Relaxed surfaces of Ga5Ta22C16TlSn (R3m)

Miller indices refer to the conventional cell with roughly a = 3.1 Å, c = 210.3 Å. A slab's termination, or an adsorbate's site, needn't be the most stable one. Unless it was free, the lattice is the bulk crystal's, which may come from another functional.

A (0001) slab (16 C, 5 Ga, 1 Sn, 22 Ta and 1 Tl atoms), relaxed in r2SCAN with the first 39 atoms held:
45
Lattice="3.1327 0 0 -1.5663 2.713 0 0 0 81.9737" pbc="T T F"
Ta 0 0 12.322
C 1.566 0.904 13.664
Ta 0 1.809 14.995
C 0 0 16.263
Ta 1.566 0.904 17.453
Ga 0 1.809 19.624
Ta 1.566 0.904 21.797
C 0 0 22.985
Ta 0 1.809 24.252
C 1.566 0.904 25.588
Ta 0 0 26.925
C 0 1.809 28.193
Ta 1.566 0.904 29.38
Ga 0 0 31.554
Ta 1.566 0.904 33.7
C 0 1.809 34.945
Ta 0 0 36.246
C 1.566 0.904 37.543
Ta 0 1.809 38.786
Ga 0 0 40.938
Ta 0 1.809 43.091
C 1.566 0.904 44.333
Ta 0 0 45.63
C 0 1.809 46.932
Ta 1.566 0.904 48.177
Ga 0 0 50.323
Ta 1.566 0.904 52.497
C 0 1.809 53.684
Ta 0 0 54.953
C 1.566 0.904 56.289
Ta 0 1.809 57.625
C 0 0 58.892
Ta 1.566 0.904 60.079
Ga 0 1.809 62.253
Ta 1.566 0.904 64.426
C 0 0 65.615
Ta 0 1.809 66.882
C 1.566 0.904 68.217
Ta 0 0 69.555
Sn 0 0 7.319
Ta 1.566 0.904 9.866
C 0 1.809 11.042
C 0 1.809 70.84
Ta 1.566 0.904 72.01
Tl 0 1.809 74.756

A (1 0 -1 16) slab (64 C, 20 Ga, 4 Sn, 88 Ta and 4 Tl atoms), relaxed in r2SCAN with the first 82 atoms held:
180
Lattice="3.1327 0 0 0 71.605 0 0 0 28.2624" pbc="T T F"
Ta 0 18.745 11.716
Ta 0 63.418 11.732
Ga 0 8.824 11.916
Ta 1.566 30.977 11.962
Ta 0 44.368 11.969
C 1.566 57.842 11.959
C 1.566 12.299 12.122
Ta 0 25.772 12.113
C 0 52.559 12.126
Ta 1.566 66.095 12.103
C 1.566 2.775 12.241
Ta 1.566 46.958 12.358
C 0 15.032 12.482
Ta 0 68.765 12.476
Sn 1.566 36.796 12.608
Ta 0 59.187 12.605
C 1.566 27.263 12.728
C 1.566 17.765 12.841
C 0 40.516 12.764
Ta 1.566 53.982 12.756
Ta 0 4.228 12.864
Ga 0 21.239 13.048
C 1.566 43.248 13.124
Ga 1.566 61.499 13.052
Ta 0 11.319 13.248
Tl 1.566 33.805 13.225
Ta 0 28.756 13.344
C 0 65.003 13.252
C 0 55.473 13.371
C 1.566 5.685 13.487
Ta 1.566 23.55 13.494
C 0 45.976 13.484
Ta 1.566 13.907 13.637
C 1.566 67.731 13.613
Ga 1.566 49.45 13.691
Ga 0 71.238 13.812
Ta 1.566 39.544 13.888
Ta 0 16.707 13.983
C 1.566 30.187 13.972
Ta 1.566 56.965 13.987
Ta 0 7.088 14.121
C 0 24.897 14.14
Ta 0 51.761 14.137
Ta 1.566 1.924 14.263
Ta 0 42.116 14.281
Ta 1.566 19.293 14.373
Ta 1.566 63.966 14.389
Ga 1.566 9.373 14.573
Ta 0 31.525 14.619
Ta 1.566 44.916 14.626
C 0 58.39 14.616
C 0 12.847 14.779
Ta 1.566 26.321 14.77
C 1.566 53.107 14.783
Ta 0 66.643 14.76
C 0 3.324 14.898
Ta 0 47.506 15.015
C 1.566 15.581 15.139
Ta 1.566 69.313 15.133
Sn 0 37.344 15.265
Ta 1.566 59.735 15.262
C 0 27.811 15.385
C 1.566 41.064 15.421
Ta 0 54.53 15.413
Ta 1.566 4.776 15.521
C 0 18.313 15.498
Ga 1.566 21.787 15.705
Ga 0 62.047 15.709
C 0 43.796 15.781
Ta 1.566 11.867 15.905
Tl 0 34.353 15.882
C 1.566 65.551 15.909
Ta 1.566 29.304 16.001
C 1.566 56.022 16.028
C 0 6.234 16.144
C 1.566 46.524 16.141
Ta 0 24.098 16.151
Ta 0 14.455 16.294
Ga 0 49.998 16.348
C 0 68.279 16.27
Ga 1.566 0.181 16.469
Ta 0 40.092 16.545
C 0 39.285 7.662
C 1.566 42.22 7.979
C 0 63.875 8.162
Ga 1.566 48.385 8.51
Ta 1.566 38.471 8.61
Ga 0 70.221 8.728
Ta 0 41.108 8.75
Ta 0 50.642 9.062
Ta 1.566 62.973 9.061
Ta 1.566 0.901 9.193
Ta 1.566 43.675 9.347
C 1.566 52.034 9.364
C 0 57.502 9.438
C 0 2.3 9.497
Ta 0 65.461 9.492
Ta 1.566 25.367 9.631
Sn 0 36.142 9.649
C 0 11.626 9.666
Ta 0 46.379 9.705
Ta 1.566 68.167 9.849
C 1.566 14.568 9.99
C 0 26.752 10.008
Ta 1.566 58.633 9.995
C 1.566 39.941 10.116
Ta 0 53.399 10.2
Ta 1.566 3.644 10.332
Tl 0 33.151 10.299
Ga 0 60.968 10.384
C 0 42.685 10.463
Ta 1.566 10.817 10.619
Ga 1.566 20.735 10.557
C 1.566 64.451 10.594
C 1.566 54.877 10.667
C 0 5.216 10.762
Ta 0 13.458 10.754
Ta 0 23.032 10.807
Ta 1.566 28.161 10.832
C 1.566 45.423 10.817
C 0 67.191 10.941
Ga 0 48.82 11.042
C 0 29.676 11.243
Ta 0 56.336 11.183
Ga 1.566 70.642 11.191
Ta 0 38.914 11.29
Ta 1.566 16.016 11.369
Ta 1.566 6.458 11.501
C 1.566 24.347 11.484
Ta 1.566 51.174 11.519
Ta 0 1.375 11.631
Ta 1.566 41.563 11.589
C 0 30.73 16.606
Ta 0 57.523 16.626
Ta 1.566 17.186 16.651
Ta 1.566 7.632 16.757
C 1.566 25.491 16.806
Ta 1.566 42.759 16.796
Ta 1.566 52.362 16.782
Ta 0 2.55 16.882
Ta 0 19.852 16.989
Ta 0 64.578 17.003
Ga 0 9.979 17.209
Ta 1.566 32.155 17.196
Ta 0 45.503 17.26
C 1.566 58.947 17.269
Ta 1.566 67.278 17.374
C 1.566 13.402 17.464
C 0 53.611 17.545
C 1.566 3.792 17.625
Ta 0 26.978 17.582
Ta 1.566 47.987 17.678
C 0 16.096 17.813
Ta 0 69.764 17.792
Ta 1.566 55.149 17.934
Ta 0 60.275 17.939
Ta 0 5.363 18.052
C 1.566 28.436 18.094
C 1.566 18.84 18.163
Sn 1.566 38.146 18.156
Ga 1.566 62.577 18.169
Ga 0 22.323 18.36
Ta 0 29.929 18.538
Ta 0 12.414 18.58
C 0 47.093 18.587
C 1.566 68.866 18.698
Ta 1.566 15.071 18.838
Ta 1.566 24.67 18.752
C 0 56.554 18.753
C 1.566 6.706 18.888
Ta 1.566 57.938 19.112
Ta 0 8.104 19.199
Tl 1.566 35.262 19.174
Ta 0 17.831 19.266
C 0 25.797 19.319
C 1.566 31.338 19.32
Ta 0 32.736 19.529
Ga 1.566 10.376 19.697
Ta 1.566 20.319 19.683
C 0 19.423 20.587

A (1 0 -1 13) slab (64 C, 20 Ga, 4 Sn, 88 Ta and 4 Tl atoms), relaxed in r2SCAN with the first 92 atoms held:
180
Lattice="3.1327 0 0 -1.5663 71.1064 0 0 0 28.7784" pbc="T T F"
Ta 0 15.858 11.727
Ta 1.566 65.281 11.694
C 1.566 42.412 11.86
Ta 1.566 53.153 11.894
Ta 0 58.36 11.938
Ga 1.566 8.507 12.043
C 0 2.45 12.141
Ta 1.566 18.428 12.213
C 0 24.037 12.19
C 1.566 29.329 12.22
Ta 0 67.936 12.166
C 0 45.125 12.322
C 0 11.971 12.379
Ta 1.566 38.683 12.486
Ga 1.566 60.653 12.47
C 0 54.62 12.565
Ga 1.566 48.589 12.659
Ta 1.566 3.878 12.818
C 1.566 14.689 12.84
C 0 64.148 12.801
Ta 1.566 25.435 12.872
Ta 0 30.642 12.917
Ta 0 41.238 12.974
Ta 0 50.882 13.191
Ta 1.566 56.088 13.235
C 0 17.406 13.301
C 1.566 66.86 13.264
Ta 1.566 44.024 13.424
C 0 5.311 13.495
Ta 1.566 10.95 13.467
C 0 26.902 13.543
Ga 1.566 20.87 13.638
Ga 0 70.357 13.594
Sn 0 36.433 13.78
Ta 0 46.597 13.91
C 1.566 52.203 13.887
C 0 57.488 13.918
Ta 1.566 63.069 13.899
Ta 0 13.521 13.953
Ta 0 1.523 14.13
C 1.566 40.145 14.074
Ta 1.566 6.689 14.181
Ta 0 23.163 14.17
Ta 1.566 28.371 14.214
Tl 0 33.421 14.285
Ta 1.566 16.306 14.403
Ta 0 65.73 14.37
C 0 42.861 14.536
Ta 0 53.601 14.569
Ta 1.566 58.809 14.613
Ga 0 8.955 14.718
C 1.566 2.898 14.817
Ta 1.566 68.384 14.842
Ta 0 18.876 14.889
C 1.566 24.485 14.866
C 0 29.777 14.895
C 1.566 45.574 14.998
C 1.566 12.42 15.054
Ga 0 61.102 15.146
Ta 0 39.131 15.161
C 1.566 55.069 15.24
Ga 0 49.038 15.334
Ta 0 4.327 15.494
C 0 15.138 15.516
Ta 0 25.884 15.548
C 1.566 64.596 15.477
Ta 1.566 31.09 15.592
Ta 1.566 41.687 15.65
Ta 1.566 51.33 15.867
Ta 0 56.537 15.911
C 0 67.308 15.939
C 1.566 17.855 15.977
Ta 0 11.398 16.143
Ta 0 44.472 16.1
C 1.566 5.76 16.171
C 1.566 27.351 16.219
Ga 0 21.319 16.313
Ga 1.566 70.806 16.27
Sn 1.566 36.881 16.455
Ta 1.566 13.97 16.628
Ta 1.566 47.046 16.585
C 0 52.651 16.562
C 1.566 57.937 16.593
Ta 0 63.518 16.575
C 0 40.593 16.75
Ta 1.566 1.972 16.806
Ta 1.566 23.612 16.846
Ta 0 7.138 16.857
Ta 0 28.819 16.89
Tl 1.566 33.869 16.96
Ta 1.566 66.178 17.046
Ta 0 16.755 17.078
C 0 63.195 7.696
Ga 0 69.531 8.478
Ta 1.566 62.265 8.565
C 0 56.781 8.712
C 1.566 39.14 8.905
Ta 0 0.692 9.026
Ta 0 64.737 9.075
C 0 42.057 9.347
Ta 1.566 57.891 9.308
C 1.566 2.079 9.383
Ta 0 52.752 9.382
Ta 1.566 67.433 9.52
Ta 0 38.288 9.817
C 1.566 54.093 9.816
Ga 0 60.224 9.802
C 1.566 11.443 9.905
Ta 1.566 40.919 10.071
C 1.566 63.689 10.143
Ga 0 48.143 10.151
Ta 0 3.391 10.269
C 0 14.392 10.341
Ta 0 25.119 10.374
Ta 1.566 50.42 10.503
Ta 0 55.579 10.453
C 0 66.42 10.574
C 1.566 4.944 10.757
Ta 0 10.582 10.812
C 1.566 26.49 10.804
Sn 1.566 35.925 10.801
Ta 0 43.442 10.787
Ga 1.566 69.859 10.952
Ta 1.566 13.253 11.062
Ga 0 20.465 11.132
C 0 51.734 11.214
C 1.566 57.015 11.228
Tl 1.566 32.89 11.336
Ta 1.566 46.118 11.253
Ta 0 62.631 11.273
C 0 39.708 11.384
Ta 1.566 1.072 11.48
Ta 0 6.159 11.54
Ta 1.566 22.746 11.465
Ta 0 27.854 11.687
C 1.566 43.288 17.214
Ta 1.566 54.102 17.344
Ta 0 59.257 17.305
Ga 1.566 9.466 17.387
Ta 1.566 19.359 17.525
C 1.566 30.223 17.548
Ta 0 68.692 17.526
C 0 3.225 17.561
C 0 24.98 17.553
C 0 46.004 17.708
Ga 1.566 61.518 17.668
C 0 12.882 17.76
Ta 1.566 39.556 17.835
Ta 1.566 4.789 18.038
Ga 1.566 49.462 18.025
C 0 55.584 17.984
C 1.566 15.579 18.195
Ta 0 31.624 18.191
Ta 0 42.222 18.193
Ta 1.566 26.438 18.381
Ta 1.566 56.924 18.425
C 1.566 67.755 18.396
Ta 0 51.795 18.496
C 0 18.31 18.663
Ta 1.566 11.861 18.838
Ta 1.566 44.938 18.762
C 0 6.104 18.93
C 0 27.875 18.947
Ga 1.566 21.766 18.993
C 1.566 52.906 19.089
Ta 0 14.521 19.184
Ta 1.566 7.493 19.303
Ta 0 47.411 19.287
Ta 1.566 29.35 19.449
Sn 0 37.568 19.387
Ta 0 24.091 19.469
Ta 1.566 17.249 19.723
Ga 0 9.76 19.868
C 1.566 25.197 20.076
Ta 0 19.719 20.24
C 1.566 46.477 20.152
C 0 30.728 20.285
Tl 0 34.651 20.284
Ta 1.566 32.115 20.546
C 1.566 18.787 21.107
